Relaxed surfaces of Zn2GeO4 (R-3)

Miller indices refer to the conventional cell with roughly a = 14.3 Å, c = 9.6 Å. A slab's termination, or an adsorbate's site, needn't be the most stable one. Unless it was free, the lattice is the bulk crystal's, which may come from another functional.

A (2-1-13) slab (24 Ge, 96 O and 48 Zn atoms), relaxed in r2SCAN:
168
Lattice="8.8169 0 0 -2.6968 21.8294 0 0 0 27.6961" pbc="T T F"
O 0.35 15.83 7.629
O 5.4 10.541 7.651
O 1.359 13.112 8.24
O 5.505 5.492 8.288
Zn 6.62 11.756 8.342
Ge 0.157 14.31 8.43
O 1.936 2.873 8.482
O -1.461 13.439 8.477
O -0.521 6.22 8.722
Zn 4.226 6.712 8.754
O 0.465 20.863 8.886
O 2.632 5.748 9.007
O 3.323 20.414 9.137
Zn 7.107 0.149 9.204
Ge 4.722 10.072 9.182
Zn 0.489 16.891 9.209
O 5.402 1.091 9.321
Zn 0.165 2.954 9.252
Ge 6.887 5.439 9.307
Ge 2.65 4.039 9.529
O 3.084 10.709 9.479
O 7.22 3.676 9.562
O 4.54 8.375 9.645
O 5.677 16.006 9.603
Zn 2.235 12.453 9.713
O -1.022 17.999 9.749
Ge 1.874 21.397 9.675
O 8.64 0.977 9.797
Zn -0.743 19.833 9.82
Zn 0.928 6.184 9.858
Zn 6.497 14.357 9.929
Zn 3.614 18.689 9.858
O -0.017 15.047 10.105
O 5.944 10.902 10.172
Zn 5.673 2.765 10.306
O 2.006 17.776 10.325
O 3.997 3.704 10.626
O 1.188 4.232 10.593
Ge 6.423 17.205 10.556
O 5.284 18.555 10.739
Zn 1.919 9.966 10.769
O 6.457 6.149 10.941
O 0.682 11.411 10.929
O 2.891 13.635 11.153
O -1.413 20.828 11.336
Ge 0.122 0.307 11.41
Zn 5.147 7.556 11.372
O 1.777 21.293 11.445
Zn 1.266 14.715 11.502
O 0.719 6.998 11.615
O 5.824 13.761 11.661
O 3.567 6.533 11.973
O 4.771 21.321 11.95
Zn 6.012 10.691 12.063
Ge 1.848 17.86 12.106
O 6.2 2.192 12.184
O -1.89 16.609 12.16
Zn 0.855 3.509 12.308
Zn 7.844 6.175 12.299
O 2.522 9.057 12.261
Ge 4.223 13.32 12.26
Zn 3.924 4.648 12.358
Zn 0.215 20.662 12.419
O 0.684 1.565 12.471
Ge 0.146 11.974 12.503
O -0.055 13.709 12.539
O 0.36 18.718 12.454
Zn 5.005 19.438 12.461
Zn 5.79 0.342 12.594
Ge 2.14 7.353 12.571
O 4.339 11.608 12.622
O 5.802 8.829 12.714
O 1.747 16.202 12.663
Zn -1.701 14.735 12.79
O 8.027 4.311 12.875
O 3.232 18.607 12.916
O -1.32 11.271 13.17
Ge 6.682 3.342 13.421
O 2.286 4.233 13.408
Zn -1.113 17.85 13.429
Zn 2.984 10.52 13.454
O 5.319 4.411 13.68
O 1.418 11.643 13.674
O 4.001 14.204 13.781
O 6.269 19.115 13.915
O 7.647 7.078 14.016
O 0.035 21.676 14.022
Zn 1.166 0.97 14.242
O 1.863 7.257 14.288
Ge 6.285 8.147 14.275
Zn 2.566 15.468 14.267
O 5.47 0.218 14.526
O 4.94 7.178 14.821
O -1.779 14.712 14.78
Zn 3.154 18.584 14.906
O 7.165 2.661 14.982
O -0.294 17.117 15.033
Ge 2.01 4.137 15.125
Zn 7.176 11.147 15.102
O 5.931 21.711 15.074
O 3.466 9.925 15.225
Zn 5.265 13.881 15.235
O 1.093 14.601 15.242
O 1.508 19.61 15.157
Ge 1.307 21.345 15.193
Zn 0.226 6.841 15.338
Zn 1.238 12.657 15.277
O 1.628 2.432 15.436
Zn 5.122 5.314 15.397
Zn 3.295 7.981 15.388
Ge 6.047 19.999 15.436
O 6.767 9.298 15.512
O 3.343 16.709 15.536
Zn 6.955 0.798 15.634
Ge -0.395 15.459 15.59
O 0.582 4.957 15.723
O 5.499 11.998 15.746
O 4.446 19.558 16.035
O 3.431 4.492 16.081
Zn 0.188 18.604 16.194
Zn 7.82 3.933 16.324
Ge 4.028 11.182 16.286
O -0.324 12.026 16.251
O 2.866 12.491 16.36
O -1.438 19.684 16.543
O 3.468 0.078 16.768
O 6.509 5.34 16.755
Zn 2.231 1.523 16.927
O 4.986 14.764 16.957
O 2.961 7.257 17.103
O 0.153 7.786 17.07
Ge 3.847 16.114 17.14
Zn 7.294 8.724 17.39
O -0.553 15.543 17.371
O 7.023 0.587 17.524
O 1.47 18.272 17.591
Zn 3.222 5.305 17.838
Zn 6.656 14.63 17.838
Zn 3.773 18.962 17.768
O 4.326 10.513 17.899
Zn 2.196 13.486 17.876
O 2.475 15.32 17.947
Ge -0.421 11.922 18.021
Zn -0.782 20.865 17.983
O 8.427 3.114 18.051
O 5.747 7.813 18.135
O 4.592 17.313 18.093
O 1.065 0.781 18.217
Ge 1.5 7.451 18.167
Ge 6.08 6.05 18.39
Zn 3.985 8.536 18.444
O -1.252 10.398 18.375
Ge 8.245 1.417 18.515
Zn 5.86 11.34 18.493
Zn 0.965 16.428 18.487
O 6.947 12.905 18.559
O 1.518 5.742 18.689
O 0.988 12.456 18.81
Zn -0.076 4.777 18.942
O 4.671 5.269 18.974
O 2.214 8.616 19.214
O 2.915 19.879 19.219
Ge 1.296 19.009 19.266
O 7.462 5.998 19.408
Zn 3.65 21.563 19.354
O 0.094 20.207 19.456
O 7.567 0.948 20.045
O 1.103 17.489 20.067

A (01-12) slab (18 Ge, 72 O and 36 Zn atoms), relaxed in r2SCAN with the first 46 atoms held:
126
Lattice="8.8169 0 0 0 14.2488 0 0 0 27.134" pbc="T T F"
O 6.083 9.25 11.184
Zn 1.777 8.312 11.285
O 6.157 0.287 11.434
Zn 5.902 12.587 11.409
Zn 0.945 1.661 11.601
O 0.69 13.962 11.577
Zn 5.07 5.937 11.725
O 0.764 4.999 11.827
O 0.359 9.5 11.983
Zn 3.959 2.863 12.158
O 8.06 2.298 12.283
Zn 7.836 4.231 12.349
O 3.61 4.769 12.267
O 2.783 11.874 12.734
Ge 6.747 1.247 12.775
O 2.336 7.204 12.773
O 2.319 2.088 12.913
Ge 2.111 5.458 12.859
Zn 5.917 8.831 13.088
O 5.577 12 13.226
Zn 1.274 13.047 13.194
O 5.448 2.329 13.275
O 5.741 6.874 13.307
Ge 0.096 10.038 13.637
O 8.713 11.777 13.699
O 4.254 9.596 13.751
Ge 4.054 11.335 13.813
O 7.225 0.251 14.143
O 7.518 4.796 14.175
O 7.39 9.374 14.224
Zn 2.875 8.326 14.256
Zn 7.05 12.542 14.361
O 1.831 5.037 14.537
Ge 2.038 1.666 14.59
Ge 6.22 5.877 14.675
O 1.367 9.499 14.715
O 1.813 14.17 14.677
Zn 5.131 2.894 15.101
O 0.54 2.355 15.182
O 4.907 4.827 15.167
Zn 0.191 4.261 15.292
O 3.791 11.873 15.467
O 3.386 2.125 15.623
Zn 7.897 1.187 15.725
Zn 3.205 5.463 15.849
O 3.46 7.411 15.873
O 4.633 6.892 7.097
O 7.743 7.883 7.449
Zn 3.587 8.346 7.409
O 3.371 11.811 7.47
Zn 6.515 6.413 7.605
O 1.814 9.031 7.551
O 6.28 11.649 7.629
O 1.93 2.002 7.84
Zn 6.759 9.773 7.914
Zn 7.175 13.275 8.062
O 5.685 4.75 8.231
Zn 1.942 10.865 8.227
Ge 0.373 8.311 8.391
Ge 4.741 12.314 8.358
O 5.395 13.992 8.378
Zn 4.047 5.748 8.545
O 4.979 9.318 8.519
Zn 0.142 1.832 8.654
O 8.208 5.079 8.794
O 8.673 14.037 8.821
O 8.482 9.864 8.912
O 7.092 2.372 9.12
O 2.627 4.663 9.059
Ge 2.599 2.884 9.174
Ge 6.867 4.125 9.364
Zn 5.552 1.21 9.708
O 1.004 7.364 9.706
O 1.491 11.878 9.8
Zn 0.935 5.274 9.881
O 4.627 11.968 10.096
O 3.982 2.321 10.164
O 1.103 2.804 10.15
O 4.564 7.008 10.187
Ge 4.737 8.748 10.163
Ge 0.216 13 10.214
O 3.194 9.445 10.648
O 7.601 12.044 10.578
Zn 7.819 10.111 10.73
Zn 2.987 11.369 10.905
O 6.418 4.57 11.036
O 6.815 6.751 16.079
Zn 7.096 8.663 16.059
Zn 2.347 13.076 16.12
O 6.974 12.063 16.251
O 6.5 2.445 16.457
Zn 1.203 9.955 16.587
Zn 5.232 11.278 16.65
O 0.988 11.868 16.794
O 5.401 9.341 16.888
O 8.525 0.057 17.18
O 0.161 4.741 17.247
Ge 3.949 8.383 17.247
O 2.975 4.286 17.267
O 8.443 9.137 17.4
Ge 8.284 12.574 17.351
Zn 3.215 1.954 17.562
Zn 7.325 5.626 17.722
O 2.77 9.612 17.711
O 2.995 13.942 17.768
Ge 6.089 2.829 18.196
Ge 1.502 4.191 18.284
O 5.779 4.615 18.341
O 1.518 2.413 18.416
Zn 8.738 1.441 18.487
O 5.024 11.996 18.517
O 4.242 7.273 18.597
O 4.679 1.988 18.696
Zn 3.967 5.159 18.801
Ge 3.505 12.739 18.84
O 8.05 12.119 18.993
O 7.572 7.002 19.107
Ge 8.301 8.613 19.092
O 7.452 2.515 19.203
Zn 5.819 7.732 19.402
Zn 6.538 11.138 19.358
Zn 2.002 10.248 19.46
O 2.184 5.083 19.602
O 6.781 9.351 19.808
O 0.849 8.968 20.043
O 2.602 11.927 20.01

A (0001) slab (24 Ge, 96 O and 48 Zn atoms), relaxed in r2SCAN:
168
Lattice="14.2488 0 0 7.1244 12.3398 0 0 0 25.3138" pbc="T T F"
O 16.449 3.852 6.797
O 9.36 8.509 6.797
O 16.937 12.319 6.797
O 4.853 2.467 7.177
O 9.686 2.969 7.177
O 6.835 6.903 7.177
Zn 15.787 5.514 7.293
O 12.504 7.037 7.268
O 16.151 7.31 7.268
Zn 11.131 8.251 7.293
O 14.091 10.332 7.268
Zn 15.829 10.915 7.293
O 13.685 1.835 7.385
O 20.066 10.934 7.385
O 8.995 11.911 7.385
Zn 12.47 0.393 7.513
Zn 1.23 1.343 7.513
Zn 7.673 10.603 7.513
Ge 9.478 1.389 7.749
Ge 3.589 3.437 7.749
Ge 8.307 7.513 7.749
Zn 5.918 1.609 8.474
Zn 9.896 4.321 8.474
Zn 5.559 6.41 8.474
O 7.89 1.205 8.578
Zn 13.256 3.234 8.575
O 11.839 4.517 8.63
O 4.223 4.904 8.578
Ge 12.728 6.041 8.637
O 9.26 6.231 8.578
Ge 16.902 8.002 8.637
O 18.666 7.994 8.63
Zn 19.069 9.863 8.575
Ge 13.117 10.636 8.637
Zn 10.421 11.582 8.575
O 12.241 12.168 8.63
O 14.36 5.273 8.712
O 11.635 9.607 8.712
O 16.751 9.8 8.712
O 11.112 1.11 8.846
O 2.529 2.161 8.846
O 7.732 9.069 8.846
O 14.225 2.643 10.225
O 12.462 6.867 10.182
O 16.319 7.359 10.182
O 13.965 10.453 10.182
O 9.425 11.039 10.225
O 19.096 10.998 10.225
O 5.288 2.587 10.27
O 9.364 3.286 10.27
O 6.721 6.467 10.27
Ge 11.122 0.189 10.392
Zn 8.326 1.623 10.431
Ge 1.727 2.613 10.392
Zn 4.366 4.318 10.431
Zn 15.365 5.675 10.392
Zn 8.68 6.4 10.431
Zn 11.482 8.536 10.392
Ge 8.524 9.538 10.392
Zn 15.9 10.468 10.392
O 16.633 4.198 10.667
O 9.568 8.176 10.667
O 16.545 12.305 10.667
O 4.722 0.107 11.653
O 11.795 4.036 11.653
O 4.857 8.197 11.653
O 11.866 1.011 11.751
O 2.067 1.558 11.751
Ge 5.45 1.699 11.775
Zn 13.066 2.577 11.788
Ge 10.052 3.871 11.775
Zn 12.513 5.826 11.832
Ge 5.871 6.77 11.775
Zn 17.196 7.923 11.832
O 7.44 9.771 11.751
Zn 19.733 10.027 11.788
Zn 13.038 10.931 11.832
Zn 9.948 12.076 11.788
O 7.176 1.393 11.939
O 4.743 5.428 11.939
O 9.454 5.518 11.939
O 14.452 5.537 12.128
O 11.818 9.395 12.128
O 16.476 9.747 12.128
O 4.897 2.593 13.186
O 9.555 2.945 13.186
O 6.921 6.803 13.186
O 11.919 6.821 13.375
O 16.63 6.912 13.375
O 14.197 10.947 13.375
Zn 11.426 0.264 13.525
Zn 8.336 1.409 13.482
Zn 1.64 2.313 13.525
Zn 4.177 4.416 13.482
Ge 15.503 5.57 13.538
Zn 8.861 6.514 13.482
Ge 11.321 8.469 13.538
Zn 8.307 9.763 13.525
Ge 15.923 10.641 13.538
O 13.933 2.569 13.563
O 19.306 10.782 13.563
O 9.507 11.329 13.563
O 16.517 4.143 13.661
O 9.578 8.304 13.661
O 16.651 12.232 13.661
O 4.828 0.035 14.647
O 11.805 4.164 14.647
O 4.74 8.141 14.647
Zn 5.473 1.871 14.922
Ge 12.849 2.802 14.922
Zn 9.892 3.804 14.922
Zn 12.693 5.94 14.883
Zn 6.008 6.664 14.922
Zn 17.007 8.022 14.883
Ge 19.646 9.727 14.922
Zn 13.047 10.717 14.883
Ge 10.251 12.151 14.922
O 14.653 5.873 15.044
O 12.009 9.054 15.044
O 16.085 9.753 15.044
O 2.277 1.342 15.089
O 11.948 1.301 15.089
O 7.408 1.886 15.132
O 5.054 4.981 15.132
O 8.911 5.473 15.132
O 7.148 9.697 15.089
O 13.642 3.271 16.467
O 18.844 10.178 16.467
O 10.261 11.23 16.467
O 4.622 2.54 16.602
O 9.738 2.733 16.602
O 7.013 7.067 16.602
O 9.132 0.172 16.684
Zn 10.952 0.757 16.739
Ge 8.257 1.704 16.676
Zn 2.304 2.476 16.739
O 2.707 4.346 16.684
Ge 4.471 4.338 16.676
O 12.113 6.109 16.736
Ge 8.645 6.299 16.676
O 17.15 7.435 16.736
O 9.534 7.822 16.684
Zn 8.117 9.106 16.739
O 13.483 11.135 16.736
Zn 15.814 5.93 16.84
Zn 11.477 8.019 16.84
Zn 15.455 10.731 16.84
Ge 13.067 4.826 17.565
Ge 17.785 8.903 17.565
Ge 11.895 10.95 17.565
Zn 13.7 1.737 17.8
Zn 20.144 10.996 17.8
Zn 8.903 11.947 17.8
O 12.378 0.429 17.929
O 1.307 1.406 17.929
O 7.688 10.505 17.929
Zn 5.544 1.425 18.021
O 7.282 2.007 18.046
Zn 10.243 4.089 18.021
O 5.222 5.03 18.046
O 8.869 5.303 18.046
Zn 5.586 6.826 18.021
O 14.539 5.436 18.136
O 11.688 9.371 18.136
O 16.52 9.873 18.136
O 4.436 0.021 18.516
O 12.013 3.831 18.516
O 4.925 8.488 18.516

A (10-10) slab (18 Ge, 72 O and 36 Zn atoms), relaxed in r2SCAN with the first 54 atoms held:
126
Lattice="9.5157 0 0 0 14.2488 0 0 0 26.4804" pbc="T T F"
Zn 2.37 2.863 10.918
Ge 5.552 2.913 10.942
Zn 8.718 2.894 10.884
O 8.737 4.827 11.116
O 3.95 9.479 11.083
O 5.566 4.653 11.151
O 0.778 9.596 11.217
O 2.394 4.769 11.284
O 7.122 9.422 11.251
Ge 0.792 11.335 11.425
Zn 3.974 11.385 11.449
Zn 7.141 11.355 11.483
O 2.255 11.874 12.223
O 8.859 11.873 12.266
O 5.552 11.92 12.436
O 5.552 2.249 12.574
Zn 3.969 8.312 12.641
O 2.255 2.088 12.72
O 8.859 2.125 12.7
O 2.38 7.204 12.654
O 5.687 7.375 12.698
O 8.599 7.411 12.721
Zn 0.802 8.326 12.684
Ge 7.135 8.372 12.653
Zn 5.546 5.418 12.941
Ge 2.38 5.458 12.895
Zn 8.714 5.463 12.95
Zn 3.974 1.661 13.531
Zn 7.141 1.706 13.54
Ge 0.792 1.666 13.586
O 0.916 5.037 13.76
O 3.829 4.999 13.78
Zn 2.37 13.047 13.796
Ge 5.552 13.002 13.828
Zn 8.718 13.062 13.839
O 4.088 13.962 13.76
O 7.001 13.998 13.782
O 0.792 14.17 13.827
O 7.136 4.875 13.907
O 7.136 9.453 14.044
O 3.829 9.5 14.215
O 0.916 9.499 14.257
Zn 5.546 10.018 14.997
Zn 8.714 9.988 15.032
Ge 2.38 10.038 15.055
O 0.778 2.355 15.197
O 5.566 11.951 15.23
O 7.122 2.472 15.33
O 2.394 11.777 15.264
O 3.95 2.298 15.364
O 8.737 11.894 15.397
Ge 7.135 4.211 15.539
Zn 3.969 4.231 15.597
Zn 0.802 4.261 15.562
O 3.544 2.265 7.147
O 0.115 2.06 7.29
Zn 4.538 0.686 7.478
O 6.293 1.581 7.476
O 5.545 13.116 7.573
Zn 7.273 0.104 7.875
Zn 0.777 3.657 8.04
O 2.254 0.116 8.243
Zn 7.067 3.193 8.182
Ge 3.918 3.466 8.287
O 5.394 4.405 8.296
Ge 0.688 0.891 8.432
O 8.583 4.551 8.421
O 8.972 13.801 8.361
O 2.464 4.466 8.504
O 8.706 9.854 8.536
O 2.485 9.392 8.561
O 5.378 9.904 8.676
Ge 5.486 11.776 8.741
Zn 8.758 11.764 8.77
Zn 2.4 12.745 9.097
Zn 0.75 8.984 9.263
Zn 7.282 8.925 9.357
Ge 3.909 8.975 9.4
O 0.611 6.868 9.517
O 7.261 6.9 9.528
O 4.059 7.18 9.484
Zn 5.563 5.919 9.595
O 6.974 12.016 9.629
Ge 8.685 5.848 9.652
Zn 2.397 6.073 9.725
O 4.067 12.156 9.687
O 0.852 12.008 9.822
O 0.792 2.045 9.903
O 4.085 2.547 9.965
O 7.002 2.412 10.113
O 5.686 4.712 16.367
O 8.603 4.578 16.515
O 2.38 5.08 16.578
O 2.32 9.365 16.659
Zn 0.775 1.051 16.755
Ge 4.002 1.277 16.828
O 8.62 9.217 16.794
Zn 7.125 1.206 16.886
O 5.714 9.357 16.851
O 5.426 0.225 16.952
O 2.561 0.257 16.964
O 8.629 14.193 16.996
Zn 5.405 12.448 17.123
Ge 8.779 12.398 17.081
Zn 2.422 12.389 17.217
Zn 0.772 8.629 17.384
Zn 3.929 9.61 17.71
Ge 7.202 9.597 17.739
O 7.31 11.469 17.805
O 3.982 11.519 17.944
O 0.687 11.981 17.919
O 0.708 2.658 17.976
Ge 2.484 6.233 18.049
O 4.104 2.574 18.06
O 3.715 7.573 18.12
O 7.294 2.719 18.184
Ge 8.769 3.658 18.194
O 0.918 7.008 18.237
Zn 5.621 3.931 18.299
Zn 2.395 3.468 18.441
Zn 5.414 7.021 18.605
O 7.142 8.258 18.908
O 6.395 5.543 19.005
Zn 8.149 6.439 19.002
O 3.057 5.064 19.191
O 9.144 4.859 19.334
